Relaxed structures from a DFT study of PH2 adsorbed on Si-terminated tetragonal MoSi2(112)

They can include metastable forms and reference structures, such as a clean host or a free molecule. Learned potentials proposed many of the starting structures, and made any amorphous part.

A slab (H2Mo24PSi60), relaxed in rev-vdW-DF2 with the first 48 atoms held:
87
Lattice="12.8556 0 0 -3.222 9.6417 0 0 0 25" pbc="T T F"
Si 3.178 3.18 6
Si 9.606 3.18 6
Si -0.039 6.394 6
Si 6.389 6.394 6
Si 3.172 9.608 6
Si 9.6 9.608 6
Si 5.609 2.397 6.673
Si 12.036 2.397 6.673
Si 2.392 5.611 6.673
Si 8.82 5.611 6.673
Si -0.825 8.825 6.673
Si 5.603 8.825 6.673
Mo 1.581 1.583 7.321
Mo 8.009 1.583 7.321
Mo 4.793 4.797 7.321
Mo 11.22 4.797 7.321
Mo 1.576 8.011 7.321
Mo 8.004 8.011 7.321
Si 3.982 0.769 7.968
Si 10.41 0.769 7.968
Si 0.765 3.983 7.968
Si 7.193 3.983 7.968
Si 3.977 7.197 7.968
Si 10.404 7.197 7.968
Si 3.196 3.199 8.641
Si 9.624 3.199 8.641
Si -0.02 6.413 8.641
Si 6.407 6.413 8.641
Si 3.191 9.627 8.641
Si 9.619 9.627 8.641
Mo 5.597 2.385 9.289
Mo 12.024 2.385 9.289
Mo 2.38 5.599 9.289
Mo 8.808 5.599 9.289
Mo -0.836 8.813 9.289
Mo 5.591 8.813 9.289
Si 1.57 1.571 9.937
Si 7.997 1.571 9.937
Si 4.781 4.785 9.937
Si 11.209 4.785 9.937
Si 1.564 7.999 9.937
Si 7.992 7.999 9.937
Si 4 0.787 10.609
Si 10.428 0.787 10.609
Si 0.784 4.001 10.609
Si 7.212 4.001 10.609
Si 3.995 7.215 10.609
Si 10.423 7.215 10.609
Mo 3.179 3.193 11.286
Mo 9.619 3.187 11.265
Mo -0.023 6.391 11.267
Mo 6.397 6.399 11.261
Mo 3.181 9.616 11.265
Mo 9.614 9.626 11.277
Si 12.031 2.418 11.848
Si 5.601 8.83 11.845
Si 5.606 2.399 11.861
Si 2.378 5.625 11.862
Si 8.829 5.609 11.857
Si -0.819 8.823 11.864
Si 1.587 1.563 12.718
Si 8.017 1.567 12.724
Si 4.834 4.792 12.686
Si 1.602 8.004 12.726
Si 8.006 7.981 12.715
Si 11.221 4.768 12.757
Mo 4.024 0.81 13.178
Mo 10.434 0.798 13.159
Mo 0.812 4.042 13.245
Mo 7.237 4.027 13.173
Mo -2.401 7.225 13.172
Mo 4.042 7.256 13.168
Si 0.024 6.394 13.829
Si 3.236 3.119 13.87
Si 9.644 3.149 13.866
Si 6.447 6.369 13.863
Si 9.648 9.501 13.859
Si 3.218 9.566 13.866
Si -0.593 2.085 14.316
Si 5.902 2.259 14.344
Si 2.805 5.46 14.321
Si 5.841 8.725 14.325
Si 9.02 5.53 14.355
Si -0.56 8.705 14.371
P 0.303 3.582 15.658
H -0.642 4.295 16.441
H 1.213 3.097 16.64

A slab (H2Mo24PSi60), relaxed in rev-vdW-DF2 with the first 48 atoms held:
87
Lattice="12.8556 0 0 -3.222 9.6417 0 0 0 25" pbc="T T F"
Si 3.178 3.18 6
Si 9.606 3.18 6
Si -0.039 6.394 6
Si 6.389 6.394 6
Si 3.172 9.608 6
Si 9.6 9.608 6
Si 5.609 2.397 6.673
Si 12.036 2.397 6.673
Si 2.392 5.611 6.673
Si 8.82 5.611 6.673
Si -0.825 8.825 6.673
Si 5.603 8.825 6.673
Mo 1.581 1.583 7.321
Mo 8.009 1.583 7.321
Mo 4.793 4.797 7.321
Mo 11.22 4.797 7.321
Mo 1.576 8.011 7.321
Mo 8.004 8.011 7.321
Si 3.982 0.769 7.968
Si 10.41 0.769 7.968
Si 0.765 3.983 7.968
Si 7.193 3.983 7.968
Si 3.977 7.197 7.968
Si 10.404 7.197 7.968
Si 3.196 3.199 8.641
Si 9.624 3.199 8.641
Si -0.02 6.413 8.641
Si 6.407 6.413 8.641
Si 3.191 9.627 8.641
Si 9.619 9.627 8.641
Mo 5.597 2.385 9.289
Mo 12.024 2.385 9.289
Mo 2.38 5.599 9.289
Mo 8.808 5.599 9.289
Mo -0.836 8.813 9.289
Mo 5.591 8.813 9.289
Si 1.57 1.571 9.937
Si 7.997 1.571 9.937
Si 4.781 4.785 9.937
Si 11.209 4.785 9.937
Si 1.564 7.999 9.937
Si 7.992 7.999 9.937
Si 4 0.787 10.609
Si 10.428 0.787 10.609
Si 0.784 4.001 10.609
Si 7.212 4.001 10.609
Si 3.995 7.215 10.609
Si 10.423 7.215 10.609
Mo 3.189 3.188 11.26
Mo 9.625 3.187 11.256
Mo -0.026 6.404 11.261
Mo 6.397 6.409 11.26
Mo 3.183 9.619 11.261
Mo 9.61 9.617 11.263
Si 12.033 2.405 11.847
Si 2.393 5.618 11.846
Si 8.826 5.615 11.844
Si -0.827 8.831 11.848
Si 5.599 8.834 11.845
Si 5.612 2.401 11.862
Si 1.59 1.569 12.728
Si 4.81 4.771 12.745
Si 11.228 4.784 12.736
Si 1.587 7.995 12.727
Si 8.01 7.995 12.723
Si 8.008 1.581 12.754
Mo 7.234 4.011 13.144
Mo 4.02 0.805 13.168
Mo 10.447 0.804 13.168
Mo 0.81 4.02 13.166
Mo -2.411 7.234 13.173
Mo 4.019 7.237 13.174
Si 3.197 9.593 13.846
Si 3.231 3.131 13.857
Si 9.641 3.152 13.858
Si 6.427 6.346 13.863
Si 0.003 6.359 13.858
Si 9.637 9.57 13.863
Si -0.6 2.295 14.314
Si 2.629 5.492 14.312
Si 8.973 5.531 14.307
Si -0.594 8.727 14.316
Si 5.811 8.726 14.313
Si 5.838 2.289 14.466
P 5.662 2.579 16.728
H 5.41 1.204 17.042
H 7.073 2.475 16.96

A slab (H2Mo24PSi60), relaxed in rev-vdW-DF2 with the first 48 atoms held:
87
Lattice="12.8556 0 0 -3.222 9.6417 0 0 0 25" pbc="T T F"
Si 3.178 3.18 6
Si 9.606 3.18 6
Si -0.039 6.394 6
Si 6.389 6.394 6
Si 3.172 9.608 6
Si 9.6 9.608 6
Si 5.609 2.397 6.673
Si 12.036 2.397 6.673
Si 2.392 5.611 6.673
Si 8.82 5.611 6.673
Si -0.825 8.825 6.673
Si 5.603 8.825 6.673
Mo 1.581 1.583 7.321
Mo 8.009 1.583 7.321
Mo 4.793 4.797 7.321
Mo 11.22 4.797 7.321
Mo 1.576 8.011 7.321
Mo 8.004 8.011 7.321
Si 3.982 0.769 7.968
Si 10.41 0.769 7.968
Si 0.765 3.983 7.968
Si 7.193 3.983 7.968
Si 3.977 7.197 7.968
Si 10.404 7.197 7.968
Si 3.196 3.199 8.641
Si 9.624 3.199 8.641
Si -0.02 6.413 8.641
Si 6.407 6.413 8.641
Si 3.191 9.627 8.641
Si 9.619 9.627 8.641
Mo 5.597 2.385 9.289
Mo 12.024 2.385 9.289
Mo 2.38 5.599 9.289
Mo 8.808 5.599 9.289
Mo -0.836 8.813 9.289
Mo 5.591 8.813 9.289
Si 1.57 1.571 9.937
Si 7.997 1.571 9.937
Si 4.781 4.785 9.937
Si 11.209 4.785 9.937
Si 1.564 7.999 9.937
Si 7.992 7.999 9.937
Si 4 0.787 10.609
Si 10.428 0.787 10.609
Si 0.784 4.001 10.609
Si 7.212 4.001 10.609
Si 3.995 7.215 10.609
Si 10.423 7.215 10.609
Mo 3.19 3.19 11.261
Mo 9.613 3.195 11.259
Mo -0.028 6.403 11.263
Mo 6.4 6.404 11.259
Mo 3.184 9.617 11.262
Mo 9.62 9.615 11.256
Si 5.61 2.403 11.846
Si 12.042 2.403 11.843
Si 2.389 5.618 11.848
Si 8.816 5.621 11.844
Si -0.828 8.833 11.846
Si 5.61 8.827 11.859
Si 1.589 1.571 12.734
Si 8.027 1.562 12.741
Si 4.805 4.784 12.726
Si 11.226 4.783 12.726
Si 1.586 7.998 12.729
Si 7.997 8.009 12.767
Mo 10.45 0.799 13.144
Mo 4.027 0.806 13.167
Mo 0.806 4.021 13.173
Mo 7.235 4.024 13.174
Mo -2.413 7.233 13.167
Mo 4.015 7.232 13.167
Si 6.413 6.387 13.846
Si 3.219 3.147 13.857
Si 9.644 3.138 13.861
Si -0.001 6.36 13.861
Si 3.228 9.565 13.857
Si 9.634 9.581 13.859
Si -0.665 2.317 14.307
Si 5.829 2.292 14.315
Si 2.62 5.516 14.316
Si 9.017 5.522 14.313
Si -0.612 8.727 14.315
Si 5.805 8.744 14.467
P 5.99 8.757 16.748
H 8.786 0.477 16.884
H 4.686 8.224 17.007

A slab (H2Mo24PSi60), relaxed in rev-vdW-DF2 with the first 48 atoms held:
87
Lattice="12.8556 0 0 -3.222 9.6417 0 0 0 25" pbc="T T F"
Si 3.178 3.18 6
Si 9.606 3.18 6
Si -0.039 6.394 6
Si 6.389 6.394 6
Si 3.172 9.608 6
Si 9.6 9.608 6
Si 5.609 2.397 6.673
Si 12.036 2.397 6.673
Si 2.392 5.611 6.673
Si 8.82 5.611 6.673
Si -0.825 8.825 6.673
Si 5.603 8.825 6.673
Mo 1.581 1.583 7.321
Mo 8.009 1.583 7.321
Mo 4.793 4.797 7.321
Mo 11.22 4.797 7.321
Mo 1.576 8.011 7.321
Mo 8.004 8.011 7.321
Si 3.982 0.769 7.968
Si 10.41 0.769 7.968
Si 0.765 3.983 7.968
Si 7.193 3.983 7.968
Si 3.977 7.197 7.968
Si 10.404 7.197 7.968
Si 3.196 3.199 8.641
Si 9.624 3.199 8.641
Si -0.02 6.413 8.641
Si 6.407 6.413 8.641
Si 3.191 9.627 8.641
Si 9.619 9.627 8.641
Mo 5.597 2.385 9.289
Mo 12.024 2.385 9.289
Mo 2.38 5.599 9.289
Mo 8.808 5.599 9.289
Mo -0.836 8.813 9.289
Mo 5.591 8.813 9.289
Si 1.57 1.571 9.937
Si 7.997 1.571 9.937
Si 4.781 4.785 9.937
Si 11.209 4.785 9.937
Si 1.564 7.999 9.937
Si 7.992 7.999 9.937
Si 4 0.787 10.609
Si 10.428 0.787 10.609
Si 0.784 4.001 10.609
Si 7.212 4.001 10.609
Si 3.995 7.215 10.609
Si 10.423 7.215 10.609
Mo 3.188 3.191 11.26
Mo 9.616 3.19 11.262
Mo -0.027 6.403 11.262
Mo 6.409 6.401 11.256
Mo 3.18 9.623 11.259
Mo 9.613 9.618 11.261
Si 5.604 2.408 11.845
Si 12.034 2.404 11.848
Si 8.816 5.619 11.847
Si -0.824 8.831 11.847
Si 5.609 8.83 11.843
Si 2.399 5.613 11.859
Si 1.594 1.57 12.727
Si 8.015 1.569 12.725
Si 11.23 4.784 12.728
Si 1.594 7.99 12.739
Si 8.012 7.999 12.734
Si 4.786 4.795 12.769
Mo 4.017 7.228 13.144
Mo 4.024 0.81 13.174
Mo 10.45 0.807 13.173
Mo 0.804 4.019 13.167
Mo 7.231 4.019 13.168
Mo -2.407 7.234 13.167
Si 3.201 3.173 13.847
Si 9.643 3.145 13.861
Si 0.016 6.351 13.856
Si 6.423 6.366 13.859
Si 3.211 9.565 13.86
Si 9.642 9.573 13.858
Si -0.589 2.3 14.316
Si 5.809 2.305 14.313
Si 9.034 5.512 14.315
Si -0.6 8.716 14.315
Si 5.758 8.744 14.307
Si 2.596 5.53 14.467
P 2.786 5.556 16.747
H 2.358 6.918 16.87
H 1.484 5.024 17.02

A slab (H2Mo24PSi60), relaxed in rev-vdW-DF2 with the first 48 atoms held:
87
Lattice="12.8556 0 0 -3.222 9.6417 0 0 0 25" pbc="T T F"
Si 3.178 3.18 6
Si 9.606 3.18 6
Si -0.039 6.394 6
Si 6.389 6.394 6
Si 3.172 9.608 6
Si 9.6 9.608 6
Si 5.609 2.397 6.673
Si 12.036 2.397 6.673
Si 2.392 5.611 6.673
Si 8.82 5.611 6.673
Si -0.825 8.825 6.673
Si 5.603 8.825 6.673
Mo 1.581 1.583 7.321
Mo 8.009 1.583 7.321
Mo 4.793 4.797 7.321
Mo 11.22 4.797 7.321
Mo 1.576 8.011 7.321
Mo 8.004 8.011 7.321
Si 3.982 0.769 7.968
Si 10.41 0.769 7.968
Si 0.765 3.983 7.968
Si 7.193 3.983 7.968
Si 3.977 7.197 7.968
Si 10.404 7.197 7.968
Si 3.196 3.199 8.641
Si 9.624 3.199 8.641
Si -0.02 6.413 8.641
Si 6.407 6.413 8.641
Si 3.191 9.627 8.641
Si 9.619 9.627 8.641
Mo 5.597 2.385 9.289
Mo 12.024 2.385 9.289
Mo 2.38 5.599 9.289
Mo 8.808 5.599 9.289
Mo -0.836 8.813 9.289
Mo 5.591 8.813 9.289
Si 1.57 1.571 9.937
Si 7.997 1.571 9.937
Si 4.781 4.785 9.937
Si 11.209 4.785 9.937
Si 1.564 7.999 9.937
Si 7.992 7.999 9.937
Si 4 0.787 10.609
Si 10.428 0.787 10.609
Si 0.784 4.001 10.609
Si 7.212 4.001 10.609
Si 3.995 7.215 10.609
Si 10.423 7.215 10.609
Mo 3.21 3.208 11.335
Mo 9.616 3.183 11.256
Mo -0.035 6.403 11.262
Mo 6.398 6.405 11.266
Mo 3.192 9.619 11.292
Mo 9.601 9.618 11.26
Si 8.827 5.619 11.844
Si 5.593 2.41 11.89
Si 12.029 2.396 11.854
Si 2.396 5.609 11.863
Si -0.828 8.816 11.858
Si 5.599 8.819 11.859
Si 8.054 1.575 12.649
Si 1.527 1.542 12.685
Si 4.827 4.83 12.659
Si 11.208 4.788 12.723
Si 1.541 8.006 12.703
Si 8.005 8.001 12.716
Mo 7.259 4.017 13.15
Mo 4 0.79 13.153
Mo 10.444 0.809 13.177
Mo 0.798 4.025 13.172
Mo -2.418 7.239 13.183
Mo 4.014 7.229 13.18
Si 3.014 3.076 13.891
Si 9.618 3.187 13.852
Si -0.09 6.44 13.859
Si 6.409 6.356 13.868
Si 3.159 9.528 13.887
Si 9.581 9.635 13.87
Si 6.003 2.196 14.342
Si 8.896 5.624 14.326
Si 2.222 5.889 14.332
Si 5.807 8.73 14.344
Si -0.823 2.511 14.356
Si -0.887 9.024 14.359
P 4.426 3.16 15.706
H 4.727 4.319 16.508
H 3.761 2.322 16.645
